Relaxed structures from a DFT study of Co on Si's site in SiGe (F-43m)

They can include metastable forms and reference structures, such as a clean host or a free molecule. Learned potentials proposed many of the starting structures, and made any amorphous part.

A periodic cell (CoGe108Si107, charge -2, net moment 3 μB), relaxed in HSE06:
216
Lattice="-0.0001 0 -16.6403 16.6402 0 0.0001 0 -16.6402 0" pbc="T T T"
Si 1.35 -15.26 -15.259
Si 6.923 -15.263 -15.263
Si 12.485 -15.253 -15.253
Si 4.151 -12.491 -15.263
Si 9.706 -12.482 -15.254
Si 15.253 -12.485 -15.253
Si 1.387 -9.707 -15.256
Si 6.932 -9.708 -15.254
Si 12.482 -9.706 -15.254
Si 4.161 -6.929 -15.253
Si 9.708 -6.932 -15.254
Si 15.263 -6.923 -15.263
Si 1.423 -4.155 -15.259
Si 6.929 -4.161 -15.253
Si 12.491 -4.151 -15.263
Si 4.154 -1.424 -15.259
Si 9.707 -1.387 -15.256
Si 15.259 -1.35 -15.259
Ge 0.01 -13.859 -13.859
Ge 5.542 -13.872 -13.871
Ge 11.095 -13.869 -13.869
Ge 2.774 -11.096 -13.869
Ge 8.319 -11.095 -13.868
Ge 13.869 -11.095 -13.869
Ge 0 -8.318 -13.869
Ge 5.545 -8.319 -13.869
Ge 11.095 -8.319 -13.867
Ge 2.763 -5.555 -13.858
Ge 8.319 -5.545 -13.869
Ge 13.871 -5.543 -13.871
Ge 0.004 -2.77 -13.891
Ge 5.555 -2.763 -13.858
Ge 11.096 -2.774 -13.869
Ge 2.77 -0.004 -13.891
Ge 8.318 0 -13.869
Ge 13.859 -0.011 -13.858
Si 4.151 -15.263 -12.49
Si 9.706 -15.254 -12.482
Si 15.253 -15.253 -12.485
Si 1.384 -12.472 -12.472
Si 6.93 -12.484 -12.484
Si 12.482 -12.482 -12.481
Si 4.159 -9.708 -12.482
Si 9.707 -9.707 -12.481
Si 15.254 -9.706 -12.482
Si 1.39 -6.942 -12.472
Si 6.932 -6.932 -12.481
Si 12.484 -6.93 -12.483
Si 4.161 -4.161 -12.485
Si 9.708 -4.16 -12.482
Si 15.263 -4.151 -12.49
Si 1.387 -1.387 -12.494
Si 6.941 -1.39 -12.472
Si 12.472 -1.384 -12.472
Ge 2.774 -13.869 -11.096
Ge 8.319 -13.868 -11.095
Ge 13.869 -13.869 -11.094
Ge 0 -11.089 -11.089
Ge 5.546 -11.095 -11.095
Ge 11.094 -11.094 -11.094
Ge 2.773 -8.325 -11.089
Ge 8.32 -8.32 -11.094
Ge 13.868 -8.319 -11.095
Ge 0 -5.545 -11.096
Ge 5.545 -5.545 -11.094
Ge 11.095 -5.546 -11.095
Ge 2.771 -2.771 -11.099
Ge 8.325 -2.773 -11.089
Ge 13.869 -2.774 -11.096
Ge 0.002 -0.002 -11.099
Ge 5.545 0 -11.096
Ge 11.089 0 -11.089
Si 1.387 -15.256 -9.707
Si 6.932 -15.254 -9.707
Si 12.482 -15.254 -9.706
Si 4.159 -12.482 -9.708
Si 9.707 -12.482 -9.707
Si 15.254 -12.482 -9.706
Si 1.387 -9.707 -9.707
Si 6.932 -9.707 -9.707
Si 12.482 -9.707 -9.707
Si 4.159 -6.932 -9.706
Si 9.707 -6.932 -9.707
Si 15.254 -6.932 -9.707
Si 1.387 -4.158 -9.707
Si 6.932 -4.16 -9.706
Si 12.482 -4.159 -9.708
Si 4.158 -1.387 -9.707
Si 9.707 -1.387 -9.707
Si 15.256 -1.387 -9.707
Ge 0 -13.869 -8.317
Ge 5.545 -13.869 -8.319
Ge 11.095 -13.868 -8.318
Ge 2.773 -11.089 -8.324
Ge 8.319 -11.094 -8.319
Ge 13.868 -11.095 -8.318
Ge 0 -8.325 -8.324
Ge 5.546 -8.319 -8.318
Ge 11.094 -8.319 -8.319
Ge 2.774 -5.545 -8.317
Ge 8.319 -5.546 -8.318
Ge 13.869 -5.545 -8.319
Ge 0.002 -2.771 -8.314
Ge 5.545 -2.774 -8.317
Ge 11.089 -2.773 -8.324
Ge 2.771 -0.002 -8.314
Ge 8.325 0 -8.324
Ge 13.869 0 -8.317
Si 4.16 -15.253 -6.928
Si 9.708 -15.254 -6.931
Si 15.263 -15.263 -6.923
Si 1.39 -12.472 -6.941
Si 6.932 -12.482 -6.932
Si 12.484 -12.484 -6.93
Si 4.159 -9.706 -6.931
Si 9.707 -9.707 -6.932
Si 15.254 -9.708 -6.931
Si 1.384 -6.942 -6.941
Si 6.93 -6.93 -6.93
Si 12.482 -6.932 -6.932
Si 4.151 -4.151 -6.923
Si 9.706 -4.159 -6.931
Si 15.253 -4.161 -6.928
Si 1.387 -1.387 -6.92
Si 6.941 -1.384 -6.941
Si 12.472 -1.39 -6.941
Ge 2.763 -13.859 -5.555
Ge 0.01 -5.555 -5.555
Ge 13.859 -2.763 -5.555
Ge 5.555 -0.01 -5.555
Ge 8.319 -13.869 -5.544
Ge 13.871 -13.871 -5.542
Ge 0 -11.096 -5.544
Ge 5.545 -11.095 -5.544
Ge 11.095 -11.095 -5.546
Ge 2.774 -8.318 -5.544
Ge 8.319 -8.319 -5.546
Ge 13.869 -8.319 -5.544
Ge 5.543 -5.543 -5.542
Ge 11.095 -5.545 -5.544
Ge 2.77 -2.77 -5.522
Ge 8.317 -2.774 -5.544
Ge 0.004 -0.004 -5.522
Ge 11.096 0 -5.544
Si 1.424 -15.26 -4.154
Si 6.929 -15.253 -4.16
Si 12.491 -15.263 -4.15
Si 4.161 -12.485 -4.16
Si 9.708 -12.482 -4.159
Si 15.263 -12.491 -4.15
Si 1.387 -9.707 -4.158
Si 6.932 -9.706 -4.159
Si 12.482 -9.708 -4.159
Si 4.151 -6.923 -4.15
Si 9.706 -6.932 -4.159
Si 15.253 -6.929 -4.16
Si 1.35 -4.154 -4.154
Si 6.923 -4.151 -4.15
Si 12.485 -4.161 -4.16
Si 4.154 -1.35 -4.154
Si 9.707 -1.387 -4.157
Si 15.259 -1.424 -4.154
Ge 0.004 -13.892 -2.77
Ge 5.555 -13.859 -2.763
Ge 11.096 -13.869 -2.773
Ge 2.771 -11.099 -2.771
Ge 8.325 -11.089 -2.773
Ge 13.869 -11.096 -2.773
Ge 0.002 -8.315 -2.771
Ge 5.545 -8.318 -2.773
Ge 11.089 -8.325 -2.773
Ge 13.859 -5.555 -2.763
Ge 2.77 -5.523 -2.77
Ge 8.318 -5.545 -2.773
Ge 0.02 -2.753 -2.753
Ge 5.523 -2.77 -2.77
Ge 11.099 -2.772 -2.771
Ge 2.753 -0.02 -2.753
Ge 8.315 -0.002 -2.771
Ge 13.892 -0.004 -2.77
Si 4.155 -15.259 -1.423
Si 9.707 -15.256 -1.386
Si 1.387 -12.494 -1.386
Si 6.942 -12.472 -1.389
Si 12.472 -12.472 -1.384
Si 4.158 -9.707 -1.386
Si 9.707 -9.707 -1.386
Si 15.256 -9.707 -1.386
Si 1.387 -6.92 -1.386
Si 6.942 -6.942 -1.384
Si 12.472 -6.942 -1.389
Si 9.707 -4.158 -1.386
Si 15.26 -4.154 -1.423
Co 1.387 -1.387 -1.387
Si 6.92 -1.387 -1.386
Si 12.494 -1.387 -1.386
Si 15.259 -15.259 -1.35
Si 4.155 -4.155 -1.35
Ge 2.77 -13.891 -0.003
Ge 8.318 -13.869 0.001
Ge 13.859 -13.859 -0.01
Ge 0.002 -11.099 -0.002
Ge 5.545 -11.096 0.001
Ge 11.089 -11.089 0
Ge 2.771 -8.315 -0.002
Ge 8.325 -8.325 0
Ge 13.869 -8.317 0.001
Ge 5.555 -5.555 -0.01
Ge 0.004 -5.523 -0.003
Ge 11.096 -5.545 0.001
Ge 2.753 -2.753 -0.02
Ge 8.315 -2.771 -0.002
Ge 13.892 -2.77 -0.003
Ge 0.02 -0.02 -0.02
Ge 5.523 -0.004 -0.003
Ge 11.099 -0.002 -0.002

A periodic cell (CoGe108Si107, charge -1, net moment 2 μB), relaxed in HSE06:
216
Lattice="-0.0001 0 -16.6403 16.6402 0 0.0001 0 -16.6402 0" pbc="T T T"
Ge 13.867 -2.772 -16.636
Ge 2.789 -2.694 -16.625
Ge 16.621 -0.081 -16.626
Ge 5.544 -0.003 -16.636
Si 1.362 -15.293 -15.268
Si 6.933 -15.255 -15.257
Si 12.478 -15.254 -15.252
Si 4.147 -12.501 -15.266
Si 9.707 -12.476 -15.255
Si 15.256 -12.492 -15.258
Si 1.386 -9.708 -15.26
Si 6.925 -9.711 -15.257
Si 12.487 -9.705 -15.257
Si 4.156 -6.923 -15.258
Si 9.705 -6.939 -15.255
Si 15.265 -6.915 -15.266
Si 6.934 -4.161 -15.252
Si 12.478 -4.16 -15.257
Si 1.411 -4.124 -15.266
Si 9.706 -1.387 -15.254
Si 4.194 -1.4 -15.22
Si 15.218 -1.377 -15.219
Ge 0.006 -13.879 -13.871
Ge 5.543 -13.871 -13.87
Ge 11.092 -13.864 -13.869
Ge 2.771 -11.101 -13.876
Ge 8.316 -11.092 -13.869
Ge 13.872 -11.098 -13.873
Ge 0.001 -8.314 -13.876
Ge 5.541 -8.318 -13.873
Ge 11.096 -8.323 -13.869
Ge 8.32 -5.551 -13.869
Ge 2.766 -5.537 -13.87
Ge 13.869 -5.545 -13.87
Ge 11.091 -2.776 -13.867
Ge 16.635 -2.773 -13.869
Ge 2.777 -0.003 -13.87
Ge 8.321 0.001 -13.867
Ge 5.573 -2.774 -13.84
Ge 13.839 -0.001 -13.841
Si 4.156 -15.255 -12.48
Si 9.706 -15.252 -12.481
Si 15.251 -15.254 -12.48
Si 1.384 -12.483 -12.483
Si 6.93 -12.481 -12.484
Si 12.482 -12.479 -12.483
Si 4.156 -9.711 -12.488
Si 9.706 -9.708 -12.482
Si 15.256 -9.705 -12.488
Si 1.388 -6.933 -12.482
Si 6.931 -6.936 -12.483
Si 12.483 -6.934 -12.484
Si 4.162 -4.161 -12.479
Si 9.706 -4.163 -12.481
Si 15.256 -4.16 -12.48
Si 1.386 -1.388 -12.483
Si 6.949 -1.386 -12.464
Si 12.463 -1.389 -12.465
Ge 2.773 -13.865 -11.093
Ge 8.318 -13.866 -11.096
Ge 13.867 -13.864 -11.093
Ge 0 -11.091 -11.098
Ge 5.545 -11.092 -11.097
Ge 11.093 -11.095 -11.095
Ge 2.772 -8.324 -11.097
Ge 8.319 -8.321 -11.095
Ge 13.868 -8.323 -11.097
Ge -0.001 -5.551 -11.093
Ge 5.545 -5.551 -11.093
Ge 11.095 -5.549 -11.096
Ge 2.772 -2.774 -11.094
Ge 8.327 -2.776 -11.087
Ge 13.866 -2.776 -11.093
Ge 0 -0.001 -11.095
Ge 5.547 0.001 -11.093
Ge 11.086 0.001 -11.087
Si 1.386 -15.253 -9.708
Si 6.932 -15.252 -9.707
Si 12.48 -15.252 -9.708
Si 4.158 -12.476 -9.707
Si 9.706 -12.481 -9.707
Si 15.254 -12.476 -9.708
Si 1.386 -9.708 -9.707
Si 6.932 -9.708 -9.707
Si 12.481 -9.707 -9.707
Si 4.159 -6.939 -9.708
Si 9.706 -6.934 -9.707
Si 15.254 -6.939 -9.707
Si 1.386 -4.162 -9.707
Si 6.932 -4.163 -9.708
Si 12.48 -4.163 -9.707
Si 4.159 -1.387 -9.707
Si 9.706 -1.387 -9.707
Si 15.253 -1.387 -9.707
Ge -0.001 -13.864 -8.322
Ge 5.545 -13.864 -8.322
Ge 11.094 -13.866 -8.319
Ge 2.772 -11.091 -8.318
Ge 8.319 -11.095 -8.32
Ge 13.868 -11.092 -8.318
Ge 0 -8.324 -8.317
Ge 5.545 -8.323 -8.318
Ge 11.093 -8.321 -8.32
Ge 2.773 -5.551 -8.322
Ge 13.868 -5.551 -8.321
Ge 8.318 -5.549 -8.319
Ge 0 -2.774 -8.321
Ge 5.547 -2.776 -8.322
Ge 11.086 -2.776 -8.328
Ge 2.772 -0.001 -8.32
Ge 8.326 0.001 -8.328
Ge 13.865 0.001 -8.322
Si 6.949 -1.389 -6.95
Si 12.463 -1.385 -6.95
Si 4.162 -15.254 -6.935
Si 9.705 -15.252 -6.934
Si 15.256 -15.254 -6.936
Si 1.388 -12.482 -6.932
Si 6.93 -12.479 -6.932
Si 12.482 -12.481 -6.931
Si 4.156 -9.705 -6.927
Si 9.706 -9.707 -6.933
Si 15.256 -9.71 -6.927
Si 1.384 -6.932 -6.932
Si 6.93 -6.934 -6.931
Si 12.482 -6.936 -6.932
Si 4.157 -4.16 -6.935
Si 9.707 -4.163 -6.933
Si 15.251 -4.161 -6.935
Si 1.386 -1.387 -6.932
Ge 13.839 -2.773 -5.574
Ge 5.573 -0.001 -5.574
Ge 2.766 -13.878 -5.545
Ge 8.32 -13.864 -5.546
Ge 13.869 -13.87 -5.545
Ge 0.001 -11.101 -5.539
Ge 5.541 -11.098 -5.542
Ge 11.096 -11.092 -5.546
Ge 2.771 -8.314 -5.539
Ge 8.317 -8.323 -5.546
Ge 13.872 -8.317 -5.542
Ge 11.092 -5.551 -5.546
Ge 0.006 -5.536 -5.544
Ge 5.543 -5.545 -5.545
Ge 2.778 -2.772 -5.546
Ge 8.321 -2.776 -5.548
Ge 11.091 0.001 -5.548
Ge 16.635 -0.002 -5.546
Si 6.934 -15.254 -4.163
Si 12.478 -15.254 -4.158
Si 4.156 -12.492 -4.157
Si 9.705 -12.476 -4.16
Si 1.386 -9.707 -4.155
Si 6.925 -9.705 -4.158
Si 12.487 -9.71 -4.158
Si 9.707 -6.939 -4.16
Si 15.257 -6.923 -4.157
Si 6.934 -4.16 -4.157
Si 12.479 -4.161 -4.163
Si 4.194 -1.377 -4.195
Si 9.706 -1.387 -4.16
Si 15.218 -1.397 -4.195
Si 1.409 -15.291 -4.149
Si 15.265 -12.5 -4.149
Si 4.148 -6.915 -4.149
Si 1.363 -4.123 -4.147
Ge 0.007 -13.906 -2.766
Ge 5.542 -13.879 -2.767
Ge 11.092 -13.864 -2.774
Ge 2.769 -11.102 -2.77
Ge 8.316 -11.091 -2.773
Ge 13.874 -11.101 -2.772
Ge 0.003 -8.313 -2.77
Ge 5.538 -8.314 -2.772
Ge 11.096 -8.324 -2.773
Ge 8.32 -5.551 -2.774
Ge 2.765 -5.509 -2.765
Ge 13.87 -5.536 -2.767
Ge 5.544 -2.773 -2.778
Ge 11.093 -2.774 -2.773
Ge 16.623 -2.692 -2.791
Ge 2.788 -0.081 -2.792
Ge 8.319 -0.001 -2.773
Ge 13.867 -0.002 -2.779
Si 4.146 -15.293 -1.411
Si 9.706 -15.253 -1.387
Si 15.265 -15.291 -1.364
Si 1.386 -12.5 -1.387
Si 6.93 -12.483 -1.389
Si 12.481 -12.482 -1.385
Si 4.154 -9.708 -1.387
Si 9.706 -9.708 -1.387
Si 15.258 -9.707 -1.387
Si 1.386 -6.915 -1.387
Si 6.931 -6.933 -1.385
Si 12.482 -6.932 -1.389
Si 9.706 -4.162 -1.387
Si 4.147 -4.124 -1.362
Si 15.266 -4.123 -1.41
Co 1.387 -1.387 -1.386
Si 6.93 -1.388 -1.387
Si 12.482 -1.387 -1.387
Ge 2.764 -13.906 -0.009
Ge 8.32 -13.865 0
Ge 13.869 -13.878 -0.007
Ge 0.003 -11.102 -0.004
Ge 5.538 -11.101 -0.002
Ge 11.096 -11.091 -0.001
Ge 2.769 -8.313 -0.004
Ge 8.316 -8.324 -0.001
Ge 13.875 -8.314 -0.002
Ge 11.092 -5.551 0
Ge 0.008 -5.509 -0.008
Ge 5.544 -5.537 -0.007
Ge 8.319 -2.774 -0.001
Ge 11.093 -0.001 -0.001

A periodic cell (CoGe108Si107, net moment 1 μB), relaxed in HSE06:
216
Lattice="-0.0001 0 -16.6403 16.6402 0 0.0001 0 -16.6402 0" pbc="T T T"
Ge 2.776 -8.318 -16.638
Ge 8.327 -8.327 -16.637
Ge 5.564 -5.564 -16.634
Ge 0.017 -5.534 -16.633
Ge 8.318 -2.776 -16.638
Ge 5.534 -0.017 -16.633
Si 1.392 -15.273 -15.272
Si 6.927 -15.261 -15.257
Si 12.482 -15.256 -15.259
Si 4.16 -12.482 -15.254
Si 9.707 -12.484 -15.256
Si 15.256 -12.482 -15.259
Si 1.388 -9.706 -15.254
Si 6.936 -9.712 -15.252
Si 12.483 -9.707 -15.256
Si 9.711 -6.937 -15.252
Si 15.26 -6.927 -15.257
Si 12.481 -4.16 -15.254
Si 9.706 -1.388 -15.254
Si 15.273 -1.392 -15.272
Si 4.167 -6.939 -15.247
Si 1.426 -4.169 -15.245
Si 6.939 -4.167 -15.247
Si 4.168 -1.426 -15.246
Ge 0.001 -13.875 -13.877
Ge 5.545 -13.872 -13.869
Ge 11.094 -13.87 -13.869
Ge 2.774 -11.094 -13.868
Ge 8.322 -11.099 -13.866
Ge 13.87 -11.095 -13.869
Ge 0.003 -8.318 -13.868
Ge 5.551 -8.327 -13.863
Ge 11.098 -8.322 -13.866
Ge 2.78 -5.564 -13.85
Ge 8.327 -5.551 -13.863
Ge 13.871 -5.545 -13.869
Ge 0.017 -2.781 -13.88
Ge 5.563 -2.78 -13.85
Ge 11.094 -2.774 -13.868
Ge 2.78 -0.017 -13.88
Ge 8.317 -0.003 -13.868
Ge 13.875 -0.001 -13.877
Si 4.156 -15.261 -12.487
Si 9.705 -15.256 -12.484
Si 15.258 -15.258 -12.485
Si 1.389 -12.485 -12.486
Si 6.933 -12.485 -12.481
Si 12.481 -12.481 -12.484
Si 4.162 -9.712 -12.477
Si 9.708 -9.709 -12.481
Si 15.256 -9.706 -12.484
Si 1.391 -6.943 -12.47
Si 6.936 -6.936 -12.478
Si 12.485 -6.933 -12.481
Si 4.167 -4.167 -12.475
Si 9.711 -4.162 -12.477
Si 15.261 -4.157 -12.487
Si 1.389 -1.389 -12.485
Si 6.943 -1.391 -12.471
Si 12.485 -1.39 -12.486
Ge 2.774 -13.872 -11.098
Ge 8.32 -13.87 -11.094
Ge 13.867 -13.867 -11.099
Ge 0 -11.094 -11.098
Ge 5.548 -11.099 -11.092
Ge 11.094 -11.095 -11.094
Ge 2.776 -8.327 -11.087
Ge 8.322 -8.323 -11.091
Ge 13.87 -8.32 -11.094
Ge 5.551 -5.551 -11.087
Ge 0.003 -5.546 -11.097
Ge 11.098 -5.548 -11.092
Ge 2.776 -2.776 -11.096
Ge 8.327 -2.777 -11.087
Ge 13.871 -2.774 -11.098
Ge 0.003 -0.003 -11.097
Ge 5.546 -0.003 -11.097
Ge 11.094 -0.001 -11.098
Si 1.386 -15.254 -9.709
Si 6.93 -15.256 -9.708
Si 12.478 -15.253 -9.713
Si 4.158 -12.484 -9.707
Si 9.705 -12.481 -9.708
Si 15.252 -12.478 -9.713
Si 1.387 -9.709 -9.705
Si 6.933 -9.709 -9.705
Si 12.481 -9.705 -9.708
Si 4.162 -6.937 -9.702
Si 9.708 -6.933 -9.705
Si 15.256 -6.93 -9.708
Si 1.388 -4.16 -9.708
Si 6.936 -4.162 -9.702
Si 12.484 -4.158 -9.707
Si 4.16 -1.388 -9.708
Si 9.708 -1.387 -9.705
Si 15.254 -1.386 -9.709
Ge 13.864 -16.638 -8.327
Ge 5.545 -13.87 -8.319
Ge 11.091 -13.867 -8.322
Ge 16.638 -13.864 -8.327
Ge 2.774 -11.092 -8.322
Ge 8.319 -11.095 -8.319
Ge 13.867 -11.092 -8.322
Ge 0 -8.315 -8.32
Ge 5.548 -8.322 -8.315
Ge 11.095 -8.32 -8.319
Ge 2.774 -5.546 -8.319
Ge 8.322 -5.548 -8.315
Ge 13.87 -5.545 -8.319
Ge 0.001 -2.772 -8.322
Ge 5.546 -2.774 -8.319
Ge 11.092 -2.774 -8.322
Ge 2.772 -0.001 -8.322
Ge 8.315 -0.001 -8.32
Si 4.155 -15.256 -6.931
Si 9.701 -15.253 -6.936
Si 15.247 -15.247 -6.943
Si 1.38 -12.472 -6.941
Si 6.929 -12.481 -6.933
Si 12.477 -12.478 -6.936
Si 4.158 -9.707 -6.93
Si 9.705 -9.706 -6.933
Si 15.252 -9.701 -6.936
Si 1.39 -6.928 -6.929
Si 6.933 -6.933 -6.929
Si 12.481 -6.929 -6.933
Si 4.16 -4.16 -6.932
Si 9.707 -4.158 -6.93
Si 15.256 -4.155 -6.931
Si 1.384 -1.384 -6.933
Si 6.928 -1.39 -6.929
Si 12.472 -1.38 -6.941
Ge 11.087 -16.638 -5.55
Ge 16.632 -16.632 -5.559
Ge 2.771 -13.854 -5.56
Ge 13.863 -13.864 -5.55
Ge 16.638 -11.087 -5.55
Ge 13.854 -2.771 -5.559
Ge 8.315 -13.867 -5.547
Ge 5.545 -11.095 -5.544
Ge 11.091 -11.092 -5.547
Ge 2.774 -8.317 -5.543
Ge 8.32 -8.32 -5.544
Ge 13.867 -8.315 -5.546
Ge 0.001 -5.537 -5.538
Ge 5.545 -5.545 -5.542
Ge 11.095 -5.545 -5.544
Ge 2.772 -2.772 -5.547
Ge 8.316 -2.774 -5.543
Ge 5.537 -0.001 -5.538
Si 6.929 -15.258 -4.156
Si 1.373 -15.236 -4.178
Si 12.47 -15.247 -4.166
Si 4.155 -12.483 -4.158
Si 9.701 -12.478 -4.161
Si 15.247 -12.47 -4.166
Si 1.386 -9.705 -4.16
Si 6.93 -9.706 -4.158
Si 12.478 -9.701 -4.161
Si 4.157 -6.927 -4.153
Si 9.705 -6.93 -4.158
Si 15.258 -6.929 -4.156
Si 6.927 -4.157 -4.153
Si 12.482 -4.155 -4.157
Si 9.704 -1.386 -4.16
Si 15.236 -1.373 -4.177
Si 1.393 -4.143 -4.141
Si 4.142 -1.393 -4.141
Ge 2.729 -16.622 -2.791
Ge 13.855 -16.631 -2.782
Ge 5.537 -13.875 -2.772
Ge 11.087 -13.864 -2.775
Ge 16.631 -13.855 -2.782
Ge 2.772 -11.092 -2.772
Ge 8.315 -11.094 -2.773
Ge 13.864 -11.087 -2.775
Ge 0.003 -8.317 -2.77
Ge 5.546 -8.318 -2.771
Ge 11.094 -8.315 -2.773
Ge 2.781 -5.535 -2.757
Ge 8.317 -5.546 -2.77
Ge 13.875 -5.538 -2.772
Ge 5.534 -2.781 -2.757
Ge 11.091 -2.772 -2.772
Ge 16.622 -2.73 -2.791
Ge 8.317 -0.003 -2.77
Si 4.142 -15.272 -1.381
Si 9.704 -15.254 -1.388
Si 15.235 -15.235 -1.4
Si 1.384 -12.48 -1.389
Si 6.928 -12.485 -1.384
Si 12.472 -12.472 -1.393
Si 4.16 -9.706 -1.385
Si 9.708 -9.709 -1.387
Si 15.254 -9.705 -1.388
Si 1.389 -6.929 -1.384
Si 6.944 -6.944 -1.383
Si 12.485 -6.928 -1.384
Si 9.706 -4.16 -1.385
Si 15.272 -4.143 -1.38
Co 1.403 -1.403 -1.37
Si 6.929 -1.389 -1.384
Si 12.48 -1.384 -1.389
Si 4.17 -4.17 -1.348
Ge 16.622 -16.622 -0.046
Ge 2.772 -13.867 -0.002
Ge 8.316 -13.871 0.001
Ge 13.854 -13.854 -0.003
Ge 0.001 -11.092 -0.002
Ge 5.546 -11.094 0
Ge 11.092 -11.092 0.001
Ge 13.871 -8.316 0.001
Ge 11.094 -5.546 0.001
Ge 2.767 -2.768 -0.008
Ge 13.867 -2.772 -0.002
Ge 11.091 -0.001 -0.002
